Relaxed structures: amorphous SiO2/HfO2 with an oxide layer of 50% Tm and 50% W

Each slab has the added oxide between SiO2 below and HfO2 above. Learned potentials melted, quenched and relaxed it. DFT then relaxed only its middle, for up to 12 steps.

A slab (Hf24O114Si24Tm4W4), relaxed in r2SCAN:
170
Lattice="10.5 0 0 0 10.5 0 0 0 30" pbc="T T F"
O 9.397 2.346 5.258
O 0.727 4.237 5.291
O 8.346 4.826 5.264
O 1.41 1.772 5.727
Si 9.644 3.925 5.659
O 10.32 10.194 5.748
O 3.377 3.662 5.935
O 6.551 6.678 5.871
Si 10.37 1.303 6.043
Si 1.814 3.294 6.138
O 2.364 9.515 6.252
Si 7.235 5.285 6.381
O 6.019 4.172 6.526
O 4.699 8.564 6.476
Si 0.819 9.331 6.703
O 4.219 6.012 6.796
Si 4.443 4.417 6.919
Si 5.361 7.169 6.863
O 0.429 7.787 7.032
O 9.6 4.135 7.246
Si 3.451 9.07 7.38
O 9.992 1.498 7.625
O 1.483 3.366 7.736
O 7.773 5.666 7.891
O 2.749 7.837 8.218
O 0.869 9.965 8.203
O 4.112 3.984 8.443
Si 0.24 4.218 8.365
Si 1.226 7.245 8.38
O 5.928 7.349 8.391
O 4.053 10.207 8.383
O 0.948 5.666 8.476
Si 10.428 0.563 8.878
Si 7.167 6.54 9.08
O 6.423 10.436 9.539
O 9.072 0.066 9.672
Si 4.838 0.246 9.671
O 4.503 1.808 9.716
O 10.272 3.687 9.798
O 8.335 7.403 9.789
O 0.841 1.317 9.95
Si 3.881 3.269 9.866
O 0.924 7.78 9.882
O 6.593 5.451 10.109
O 2.355 3.364 10.393
Si 7.694 10.43 10.546
Si 0.867 2.774 10.636
O 4.699 3.958 11.073
O 4.313 10.114 11.058
Si 5.953 4.882 11.437
Si 8.592 7.729 11.408
Si 1.092 8.284 11.399
O 7.407 1.228 11.512
O 7.707 9.125 11.514
O 1.801 9.713 11.621
O 10.06 8.281 11.9
O 0.314 2.803 12.125
O 7.047 3.797 12.135
O 0.48 5.355 12.157
O 8.276 6.392 12.21
Si 3.173 10.41 12.171
O 5.387 6.047 12.391
O 2.045 7.364 12.407
O 2.907 1.421 12.586
Si 7.21 2.24 12.726
Tm 9.202 4.488 12.701
Si 1.482 6.043 13.129
O 8.608 2.369 13.543
O 3.75 9.636 13.513
O 2.734 5.081 13.62
Tm 1.716 2.649 13.723
O 6.03 1.935 13.797
Hf 4.488 6.01 14.094
O 0.337 1.154 14.584
O 0.679 6.461 14.563
O 0.053 3.875 14.744
O 8.642 5.394 14.912
O 6.012 5.238 15.014
O 3.859 7.572 14.979
O 8.352 0.076 15.319
W 9.28 1.583 15.309
W 4.05 9.496 15.349
O 4.405 0.863 15.409
Si 10.226 5.314 15.373
W 5.928 2.051 15.725
O 2.673 2.995 15.685
O 7.308 7.464 15.693
O 7.614 2.737 15.774
Si 7.285 5.871 15.783
O 5.59 9.19 16.184
Tm 1.041 7.873 16.399
O 2.579 9.483 16.376
O 5.029 3.374 16.544
O 10.432 5.861 16.833
O 9.721 8.737 16.753
Hf 7.83 9 16.797
O 6.371 0.846 16.968
O 9.777 1.684 17.027
O 2.654 5.255 17.061
W 3.169 3.52 17.296
O 7.283 5.463 17.343
O 1.98 2.498 18.14
O 7.772 7.706 18.616
O 1.241 7.757 18.561
O 7.96 10.18 18.621
O 4.469 2.11 18.664
O 7.762 2.196 18.836
Tm 9.761 6.253 18.846
O 4.434 10.082 18.82
O 4.639 7.131 18.882
O 0.913 0.091 18.954
Hf 6.168 0.798 19.066
Hf 9.55 1.014 19.085
O 3.659 4.46 19.131
Hf 2.501 6.131 19.14
Hf 6.429 6.114 19.104
Hf 2.795 0.779 19.224
O 0.914 5.23 19.571
O 8.305 5.175 19.79
O 6.021 4.512 20.225
Hf 4.493 8.611 20.307
Hf 0.867 8.912 20.348
Hf 4.473 3.241 20.421
Hf 7.865 3.407 20.404
Hf 7.99 8.777 20.378
O 6.24 9.844 20.517
O 9.613 10.014 20.544
O 2.717 9.742 20.588
O 9.562 2.207 20.673
O 9.752 7.509 20.678
O 2.902 1.959 20.805
O 6.146 2.021 20.798
O 2.772 7.238 20.814
O 6.341 7.319 20.821
O 0.965 3.268 22.474
O 4.471 3.264 22.471
O 7.971 3.266 22.472
O 0.963 8.519 22.486
O 4.47 8.516 22.483
O 7.972 8.518 22.485
O 0.972 0.739 22.672
O 4.472 0.737 22.669
O 7.973 0.738 22.672
O 0.973 5.992 22.679
O 4.473 5.99 22.675
O 7.974 5.991 22.677
Hf 2.722 1.853 22.955
Hf 6.224 1.852 22.955
Hf 9.722 1.856 22.957
Hf 2.723 7.105 22.969
Hf 6.225 7.104 22.968
Hf 9.722 7.108 22.972
Hf 0.973 4.516 24.061
Hf 4.473 4.515 24.058
Hf 7.974 4.515 24.06
Hf 0.971 9.772 24.067
Hf 4.473 9.771 24.064
Hf 7.973 9.77 24.066
O 2.722 3.223 24.425
O 6.223 3.221 24.427
O 9.721 3.223 24.432
O 2.72 8.476 24.439
O 6.222 8.475 24.44
O 9.72 8.476 24.447
O 2.724 0.418 24.486
O 6.221 0.418 24.487
O 9.723 0.419 24.489
O 2.726 5.663 24.492
O 6.223 5.662 24.49
O 9.724 5.664 24.493

A slab (Hf24O114Si24Tm4W4), relaxed in r2SCAN:
170
Lattice="10.5 0 0 0 10.5 0 0 0 30" pbc="T T F"
O 6.332 1.3 5.239
O 9.19 0.723 5.26
O 3.861 0.31 5.402
O 1.359 10.039 5.486
O 3.289 8.157 5.666
O 3.444 5.372 5.819
Si 7.74 1.018 6.013
Si 2.856 9.693 6.048
Si 10.483 0.13 6.131
Si 4.929 1.329 6.093
O 4.402 2.863 6.173
Si 3.821 6.833 6.445
O 5.456 6.79 6.462
O 7.414 4.981 6.732
O 1.947 3.514 6.818
Si 3.469 4.04 6.768
O 8.003 7.577 6.828
O 7.447 10.14 6.795
O 0.426 1.409 7.001
O 7.867 2.301 7
O 9.841 3.925 6.966
O 9.927 9.384 7.004
Si 6.879 6.454 7.157
Si 0.567 2.962 7.392
Si 8.284 3.799 7.428
Si 8.409 9.022 7.433
O 5.157 0.792 7.626
O 3.045 9.826 7.679
O 3.082 6.84 7.923
O 3.98 4.497 8.273
O 5.314 8.679 8.446
Si 4.472 10.071 8.452
O 6.716 6.516 8.776
O 0.556 2.949 9.01
O 8.104 3.951 9.02
O 8.279 9.181 9.025
Si 3.389 5.792 9.058
Si 5.7 7.523 9.578
O 1.938 5.478 9.709
O 4.433 6.565 9.997
O 4.257 10.399 10.027
O 1.911 0.81 10.15
Si 1.196 2.246 10.338
Si 7.339 3.568 10.368
O 5.713 3.532 10.629
O 7.963 2.125 10.806
O 6.262 8.219 10.892
Si 2.928 10.315 10.944
O 2.188 3.328 11.098
O 2.408 8.754 11.077
Tm 7.898 9.392 11.053
Si 1.699 4.883 11.181
O 0.016 1.89 11.365
O 7.55 4.562 11.671
O 0.166 4.775 11.705
Si 9.053 1.962 11.992
Si 5.934 4.34 12.091
O 2.456 6.044 12.074
Si 1.992 7.638 12.191
O 5.261 5.728 12.309
O 0.387 7.591 12.256
O 3.218 0.355 12.433
O 8.673 0.524 12.581
O 8.607 8.451 12.884
O 9.124 3.118 13.148
Si 10.008 4.481 13.163
O 5.581 3.398 13.378
Si 9.728 7.449 13.396
O 9.354 5.888 13.647
O 2.655 7.98 13.614
Tm 4.445 6.7 13.844
Si 2.808 0.641 13.981
O 5.454 8.639 13.99
O 1.256 0.16 14.233
O 3.322 2.164 14.287
O 0.696 4.159 14.258
O 5.699 1.074 14.406
Tm 9.444 10.208 14.366
Si 4.912 2.516 14.561
O 10.302 8.173 14.787
O 3.028 5.263 14.878
O 3.585 10.177 15.079
O 7.526 9.843 15.218
W 5.762 9.904 15.237
O 5.661 5.833 15.381
Tm 1.894 8.874 15.428
W 1.528 4.919 15.75
O 8.133 6.902 15.968
O 5.093 3.09 16.059
O 1.457 6.738 16.175
O 9.769 0.78 16.254
O 5.422 8.123 16.48
O 10.204 4.99 16.619
W 6.595 6.543 16.698
O 5.601 10.48 17.016
O 2.146 3.868 17.07
Hf 10.032 6.969 17.076
O 9.12 8.823 17.332
O 6.946 4.846 17.427
O 1.161 9.493 17.363
W 9.879 10.369 17.789
Hf 5.359 3.388 18.006
Hf 5.238 9.056 18.402
O 6.604 7.388 18.493
O 0.585 1.638 18.624
Hf 8.628 4.152 18.596
O 8.918 6.172 18.619
O 7.111 2.612 18.666
O 0.775 7.168 18.682
O 3.551 10.135 18.713
O 8.462 0.422 18.762
O 3.763 2.377 18.82
O 3.702 7.65 18.824
Hf 1.846 3.284 19.039
O 4.776 4.991 19
Hf 2.002 8.858 19.253
O 10.487 4.221 19.449
O 0.036 9.668 19.6
O 5.844 10.296 19.934
O 2.243 4.967 20.115
O 7.718 4.645 20.217
Hf 3.909 0.913 20.298
Hf 7.26 1.278 20.272
Hf 0.408 6.095 20.313
Hf 3.877 6.245 20.254
Hf 7.475 6.564 20.271
Hf 0.444 0.872 20.504
O 2.08 2.221 20.808
O 2.21 10.225 20.752
O 9.135 1.911 20.864
O 5.547 2.169 20.882
O 5.608 7.222 20.885
O 9.22 7.278 20.912
O 2.054 7.409 20.853
O 0.375 0.949 22.511
O 7.374 0.949 22.512
O 3.871 0.95 22.513
O 0.375 6.2 22.515
O 3.872 6.199 22.516
O 7.371 6.201 22.516
O 0.372 3.471 22.704
O 3.873 3.472 22.709
O 7.373 3.472 22.707
O 0.372 8.721 22.706
O 3.875 8.724 22.705
O 7.372 8.721 22.709
Hf 2.122 2.354 22.997
Hf 5.622 2.354 22.997
Hf 9.123 2.353 22.996
Hf 2.123 7.604 22.999
Hf 5.621 7.603 23.002
Hf 9.123 7.603 23.001
Hf 0.373 4.937 24.094
Hf 3.872 4.938 24.097
Hf 7.373 4.938 24.095
Hf 0.373 10.188 24.093
Hf 3.874 10.188 24.094
Hf 7.373 10.187 24.095
O 2.121 0.977 24.469
O 5.623 0.972 24.464
O 9.122 0.973 24.465
O 2.12 3.786 24.523
O 5.624 3.782 24.526
O 9.123 3.784 24.524
O 2.122 6.228 24.472
O 5.62 6.223 24.472
O 9.123 6.224 24.469
O 2.124 9.038 24.522
O 5.622 9.032 24.531
O 9.123 9.034 24.527

A slab (Hf24O114Si24Tm4W4), relaxed in r2SCAN:
170
Lattice="10.5 0 0 0 10.5 0 0 0 30" pbc="T T F"
O 3.067 4.83 5.283
O 5.625 4.54 5.403
O 4.667 7.1 5.351
O 2.52 8.545 5.478
O 5.421 1.825 5.663
O 1.335 2.779 5.692
O 0.708 10.421 5.735
Si 4.436 5.567 5.797
O 0.04 7.7 5.812
O 4.965 9.688 5.795
O 9.241 5.176 5.923
Si 4.02 8.399 6.087
O 3.071 0.876 6.184
O 7.597 3.036 6.162
Si 1.106 8.886 6.195
Si 1.522 1.25 6.298
Si 5.995 3.208 6.267
Si 2.011 4.146 6.325
Si 4.64 0.647 6.429
Si 10.241 6.297 6.59
O 1.077 5.396 6.779
Si 8.636 4.002 6.892
O 4.352 5.691 7.417
O 9.753 3.099 7.633
O 2.792 3.655 7.678
O 3.855 8.33 7.717
O 1.115 1.322 7.843
O 5.402 3.393 7.792
O 1.316 8.785 7.822
O 5.012 0.699 8.013
O 7.817 4.798 8.049
O 9.558 6.74 8.01
Si 4.153 4.334 8.276
Si 10.461 2.067 8.651
Si 2.661 8.774 8.739
Si 8.626 5.834 8.978
O 9.479 1.032 9.386
O 3.014 10.213 9.372
Si 4.461 0.437 9.512
O 4.69 4.9 9.716
O 0.648 3.022 9.752
O 7.306 6.34 9.816
O 2.517 7.737 9.95
O 9.538 5.11 10.091
O 1.626 5.387 10.282
O 5.506 9.997 10.3
Si 5.798 5.979 10.36
O 5.138 7.449 10.378
O 4.237 1.753 10.452
Si 0.399 4.396 10.554
Si 9.556 0.432 10.883
O 0.1 9.69 10.959
Si 2.131 6.691 11.106
Si 5.305 8.748 11.307
O 8.087 10.446 11.329
O 2.033 1.864 11.885
Si 3.634 2.072 11.933
O 5.821 5.441 11.896
O 0.903 7.352 11.95
O 9.95 1.533 11.994
O 0.379 3.974 12.122
O 3.263 6.148 12.129
O 3.996 8.971 12.21
O 3.982 3.579 12.345
O 6.578 8.594 12.318
Si 0.255 8.788 12.327
Si 0.664 2.425 12.544
Si 7.859 9.511 12.627
Si 4.416 5.117 12.671
O 9.218 8.662 12.885
O 4.129 1.116 13.175
O 1.216 9.584 13.358
Hf 3.116 9.68 13.786
O 7.507 10.486 13.932
O 0.771 2.363 14.145
O 4.618 5.186 14.247
O 7.697 3.271 14.566
O 0.352 7.274 14.876
O 3.436 8.148 15.008
Tm 4.749 1.888 15.167
O 3.685 0.124 15.576
O 8.574 8.758 15.579
O 7.372 5.824 15.731
Hf 1.218 3.233 15.808
W 7.792 10.33 15.782
O 3.196 3.096 15.86
O 9.9 4.598 15.921
W 8.034 4.191 15.961
O 1.86 5.171 16.016
O 9.17 0.936 16.127
Tm 4.113 5.169 16.216
O 6.131 9.237 16.189
O 6.515 1.252 16.31
W 0.519 6.465 16.34
Hf 4.217 8.92 16.625
O 5.905 3.794 16.688
Tm 7.359 7.598 16.943
O 5.056 7.024 17.217
O 0.78 2.116 17.328
O 9.527 6.937 17.343
O 1.814 7.373 17.294
O 8.126 3.119 17.507
O 4.509 1.7 17.825
O 8.095 9.841 17.936
W 6.144 2.397 18.028
Hf 9.409 1.256 18.188
O 3.51 9.784 18.373
Tm 2.258 1.106 18.589
O 0.526 5.205 18.737
O 3.791 5.189 18.653
O 7.386 6.302 18.746
O 0.39 10.439 18.655
O 7.31 1.315 18.997
Hf 2.144 6.461 19.159
Hf 5.442 6.571 19.253
Hf 9.306 6.554 19.408
O 5.62 3.276 19.511
O 5.932 8.511 19.5
O 9.947 2.49 19.63
O 0.687 7.601 19.864
O 2.356 2.784 19.961
O 3.639 7.515 19.98
Hf 7.394 9.89 20.006
O 8.826 8.332 20.127
Hf 4.061 9.427 20.314
Hf 0.468 3.903 20.359
Hf 3.924 4.002 20.401
Hf 0.191 9.456 20.38
O 2.191 10.361 20.683
O 5.604 0.138 20.816
O 9.13 0.198 20.794
O 2.212 5.245 20.835
O 9.403 5.226 20.826
O 5.368 5.455 20.861
O 0.407 4.097 22.48
O 3.904 4.095 22.482
O 7.404 4.096 22.48
O 0.406 9.347 22.478
O 3.904 9.345 22.48
O 7.406 9.346 22.477
O 0.407 1.374 22.673
O 3.906 1.373 22.674
O 7.405 1.373 22.672
O 0.406 6.623 22.674
O 3.906 6.622 22.677
O 7.407 6.622 22.673
Hf 2.155 0.26 22.963
Hf 5.655 0.26 22.962
Hf 9.156 0.261 22.962
Hf 2.155 5.509 22.965
Hf 5.656 5.509 22.965
Hf 9.156 5.51 22.964
Hf 0.407 2.845 24.063
Hf 3.906 2.845 24.064
Hf 7.406 2.845 24.063
Hf 0.406 8.097 24.063
Hf 3.907 8.095 24.064
Hf 7.407 8.096 24.061
O 2.153 4.14 24.44
O 5.655 4.141 24.439
O 9.156 4.139 24.436
O 2.154 9.39 24.437
O 5.657 9.391 24.436
O 9.154 9.39 24.434
O 2.157 1.698 24.488
O 5.656 1.7 24.488
O 9.155 1.698 24.486
O 2.156 6.949 24.489
O 9.156 6.949 24.488
O 5.657 6.951 24.487

A slab (Hf24O114Si24Tm4W4), relaxed in r2SCAN:
170
Lattice="10.5 0 0 0 10.5 0 0 0 30" pbc="T T F"
O 4.816 9.271 5.36
O 5.303 1.534 5.486
O 2.946 6.941 5.583
O 7.318 10.379 5.571
O 1.127 8.597 5.674
O 5.71 4.229 5.787
Si 5.718 0.02 5.933
O 1.994 0.681 6.003
O 5.503 6.865 6.068
Si 4.252 7.87 6.076
O 0.053 6.23 6.15
O 3.381 3.003 6.334
O 7.854 5.862 6.286
Si 1.434 7.113 6.269
O 9.991 10.393 6.277
O 0.699 2.908 6.443
Si 5.011 2.874 6.368
Si 1.025 9.971 6.502
Si 8.499 0.38 6.583
O 8.59 2.023 6.561
Si 6.28 5.552 6.574
Si 2.096 2.129 6.759
Si 9.253 5.872 7.118
Si 9.8 2.844 7.29
O 3.852 8.416 7.542
O 5.594 0.103 7.557
O 9.397 4.352 7.657
O 5.571 2.79 7.913
O 1.685 7.072 7.888
O 1.512 9.627 8.032
O 8.112 10.235 8.026
O 6.005 5.307 8.175
O 2.183 1.842 8.364
O 9.069 6.907 8.381
Si 2.499 8.381 8.424
O 10.091 1.973 8.627
Si 6.66 10.375 8.738
Si 5.738 3.947 9.051
Si 1.045 2.193 9.479
O 6.314 9.02 9.514
O 6.903 1.027 9.833
O 4.318 4.03 9.832
O 1.584 3.726 9.866
Si 8.953 6.544 10.028
O 2.654 8.363 10.007
O 6.921 3.646 10.059
O 7.38 6.693 10.322
O 4.866 7.01 10.312
Si 6.255 7.785 10.524
O 9.344 5.048 10.628
Si 2.936 4.194 10.657
O 0.914 1.36 10.812
Si 7.134 2.246 10.827
Si 3.413 7.307 10.943
O 2.734 5.841 10.973
O 9.699 7.58 10.993
O 8.661 2.534 11.408
Si 8.985 4.127 11.918
O 6.108 2.037 12.021
O 6.288 8.374 12.055
O 2.938 3.69 12.171
Tm 10.217 0.985 12.432
Si 10.398 7.934 12.441
O 3.696 8.094 12.351
O 0.028 9.514 12.413
O 1.198 7.039 12.627
O 10.367 3.752 12.806
Si 5.004 8.874 12.894
O 7.916 4.648 12.971
O 4.972 10.467 13.009
Tm 2.07 5.279 13.235
O 8.039 0.823 13.441
W 6.338 1.174 13.725
O 9.53 7.517 13.836
Si 10.484 3.374 14.426
O 0.367 1.794 14.474
O 6.137 2.755 14.481
O 5.145 8.341 14.455
O 3.389 6.274 14.693
O 1.039 4.48 14.959
Tm 7.339 4.472 15.021
O 10.474 9.612 15.14
O 6.145 0.233 15.334
Si 9.728 8.179 15.299
O 9.231 3.601 15.392
W 4.523 7.163 15.672
O 3.358 3.337 15.846
O 5.789 5.935 15.884
O 8.201 8.439 15.89
Hf 0.141 0.609 16.293
O 0.177 7.364 16.414
O 8.41 5.787 16.509
O 2.212 0.979 16.588
O 8.747 0.885 16.706
Tm 10.443 5.139 16.791
Hf 7.288 10.125 16.835
O 6.42 3.3 16.97
O 3.37 7.788 16.986
O 5.816 8.231 17.115
W 2.783 2.537 17.231
O 0.932 3.108 17.48
Hf 7.534 7.165 17.541
O 0.393 9.778 17.877
O 4.357 1.982 18.078
Hf 1.494 7.978 18.145
O 1.427 5.918 18.314
O 8.305 9.007 18.298
W 5.504 3.562 18.4
O 3.655 4.3 18.367
O 6.115 5.325 18.507
O 6.027 10.423 18.494
Hf 4.626 8.755 18.745
O 2.837 9.727 18.727
O 9.67 4.523 18.811
O 9.714 1.344 19.382
Hf 0.238 2.956 19.411
O 8.129 6.764 19.398
O 2.127 2.181 19.54
O 3.135 7.371 19.539
Hf 9.698 9.79 19.569
O 6.342 2.624 19.727
O 0.075 7.799 19.675
Hf 2.811 5.484 19.869
O 5.782 7.803 19.966
Hf 9.748 5.95 20.239
Hf 2.639 0.438 20.28
Hf 6.401 0.662 20.307
Hf 6.417 6.018 20.416
O 1.018 4.668 20.719
O 4.631 4.942 20.742
O 4.595 10.269 20.701
O 0.992 10.069 20.798
O 7.989 10.107 20.77
O 8.083 4.894 20.929
O 2.808 0.814 22.446
O 6.304 0.81 22.448
O 9.808 0.809 22.452
O 2.81 6.064 22.454
O 6.306 6.06 22.457
O 9.805 6.059 22.457
O 2.803 3.537 22.649
O 6.304 3.536 22.648
O 9.809 3.533 22.648
O 6.306 8.783 22.647
O 9.805 8.784 22.643
O 2.804 8.788 22.652
Hf 1.055 4.648 22.941
Hf 8.057 4.649 22.939
Hf 4.554 4.65 22.942
Hf 1.054 9.9 22.933
Hf 4.557 9.898 22.934
Hf 8.055 9.899 22.933
Hf 2.805 2.061 24.034
Hf 6.303 2.062 24.032
Hf 9.806 2.063 24.035
Hf 2.805 7.314 24.038
Hf 6.306 7.311 24.038
Hf 9.806 7.316 24.036
O 1.063 0.767 24.407
O 4.557 0.767 24.406
O 8.048 0.771 24.404
O 1.062 6.02 24.41
O 4.556 6.017 24.416
O 8.057 6.019 24.412
O 1.053 3.208 24.467
O 4.551 3.208 24.462
O 8.057 3.21 24.459
O 1.051 8.461 24.461
O 4.557 8.457 24.46
O 8.056 8.461 24.46

A slab (Hf24O114Si24Tm4W4), relaxed in r2SCAN:
170
Lattice="10.5 0 0 0 10.5 0 0 0 30" pbc="T T F"
O 3.835 1.949 5.244
O 5.42 7.312 5.242
O 4.566 9.791 5.326
O 7.179 9.641 5.404
O 4.214 4.76 5.491
O 2.009 0.063 5.677
O 0.617 8.298 5.734
O 9.753 10.49 5.736
O 2.869 7.014 5.781
Si 5.799 8.831 5.809
Si 3.579 0.453 5.887
O 0.619 5.64 5.87
Si 4.319 6.324 5.986
O 7.817 1.751 6.093
Si 3.627 3.347 6.089
Si 8.202 0.136 6.216
Si 0.658 9.84 6.232
O 2.006 3.444 6.267
Si 1.352 7.005 6.33
O 9.778 3.491 6.378
Si 0.667 4.243 6.7
Si 8.435 2.931 7.078
O 5.976 8.555 7.402
O 3.978 0.544 7.465
O 4.425 3.103 7.485
O 7.401 4.099 7.601
O 4.625 6.351 7.589
O 0.725 9.852 7.841
O 8.092 10.269 7.81
O 1.272 7.04 7.963
Si 4.677 1.736 8.324
O 0.771 4.534 8.298
O 8.822 2.155 8.444
Si 5.634 7.336 8.415
O 6.238 1.427 8.648
Si 7.788 0.97 8.859
O 6.863 6.361 8.864
Si 6.705 4.732 9.032
Si 1.201 5.882 9.085
O 2.864 9.402 9.393
Si 1.36 10.037 9.356
O 5.113 4.59 9.698
O 2.718 5.939 9.676
O 4.097 1.601 9.786
O 4.99 7.897 9.757
O 1.553 1.046 10.002
O 2.577 3.526 10.16
O 7.586 4.053 10.189
O 0.082 6.057 10.229
O 8.132 0.41 10.294
Si 3.604 4.767 10.33
O 0.421 9.224 10.411
Si 3.916 8.841 10.474
Si 2.773 1.974 10.627
O 4.786 9.897 11.373
O 3.06 7.979 11.54
Si 8.338 0.771 11.838
Si 7.817 3.831 11.797
Si 10.11 6.03 11.776
Si 10.418 9.031 11.946
O 8.554 2.362 12.034
O 3.585 5.045 12.014
O 8.912 5.012 12.143
O 9.683 7.573 12.097
O 3.204 1.986 12.162
O 9.523 10.31 12.378
O 6.965 0.281 12.521
O 6.416 3.839 12.572
O 0.934 5.546 12.622
Si 2.624 8.371 13.047
O 1.136 8.965 13.023
Si 2.432 5.49 13.193
W 5.282 10.3 13.186
Tm 4.503 3.296 13.299
O 3.64 9.466 13.627
O 2.774 6.954 13.836
O 5.159 1.353 14.066
O 2.744 4.387 14.341
O 6.032 9.35 14.445
O 2.146 0.952 14.907
O 7.748 4.423 15.282
O 5.037 4.06 15.588
O 8.473 10.492 16.03
Tm 6.22 0.438 16.121
W 2.649 0.696 16.459
O 4.316 1.411 16.506
Tm 2.965 4.094 16.537
W 6.594 4.268 16.493
O 3.184 9.411 16.546
O 9.681 2.293 16.878
O 0.756 10.274 17.033
O 6.821 2.51 17.125
O 1.842 2.313 17.181
O 6.361 5.959 17.177
O 2.686 6.099 17.159
Tm 4.31 7.751 17.167
W 9.617 0.638 17.253
O 5.994 9.275 17.318
O 8.293 0.45 18.649
O 2.912 4.11 18.761
O 2.791 0.659 18.853
O 5.556 4.176 18.932
O 8.052 4.301 18.854
O 2.902 7.951 18.876
O 0.433 4.302 18.951
Hf 1.717 6.016 19.001
O 0.387 7.733 18.973
O 8.012 7.686 18.971
O 0.222 0.816 19.088
O 5.739 0.77 19.106
O 5.44 7.585 19.079
Hf 6.767 9.337 19.198
Hf 1.62 2.52 19.26
Hf 6.809 2.545 19.255
Hf 6.873 5.975 19.323
Hf 1.566 9.491 19.267
Hf 9.521 4.272 20.419
Hf 4.195 0.707 20.463
Hf 4.203 4.21 20.457
O 3.04 5.969 20.531
Hf 9.468 7.688 20.462
Hf 9.371 0.664 20.578
O 8.328 2.417 20.567
Hf 4.105 7.761 20.574
O 3.081 2.444 20.697
O 8.268 9.479 20.737
O 8.331 5.955 20.766
O 2.977 9.517 20.799
O 0.344 2.548 20.936
O 5.583 2.554 20.94
O 0.345 5.995 20.896
O 5.518 9.421 20.89
O 0.323 9.493 20.906
O 5.572 5.905 20.957
O 4.421 0.73 22.601
O 9.671 0.735 22.604
O 4.42 4.242 22.608
O 9.674 4.226 22.61
O 4.423 7.732 22.609
O 9.678 7.729 22.611
O 1.698 0.735 22.796
O 6.945 0.731 22.808
O 1.698 4.236 22.808
O 6.948 4.236 22.803
O 1.701 7.733 22.804
O 6.953 7.73 22.798
Hf 0.583 2.484 23.09
Hf 5.836 2.484 23.09
Hf 0.585 5.984 23.096
Hf 5.832 5.984 23.093
Hf 0.586 9.485 23.088
Hf 5.834 9.479 23.09
Hf 3.169 0.734 24.184
Hf 8.421 0.731 24.189
Hf 3.169 4.236 24.194
Hf 8.419 4.231 24.192
Hf 3.171 7.735 24.194
Hf 8.418 7.73 24.191
O 2.022 2.482 24.615
O 4.462 2.486 24.557
O 7.272 2.485 24.617
O 9.712 2.479 24.564
O 2.022 5.987 24.625
O 4.463 5.987 24.568
O 7.271 5.984 24.62
O 9.712 5.98 24.566
O 2.022 9.488 24.615
O 4.463 9.484 24.561
O 7.272 9.477 24.617
O 9.713 9.486 24.558
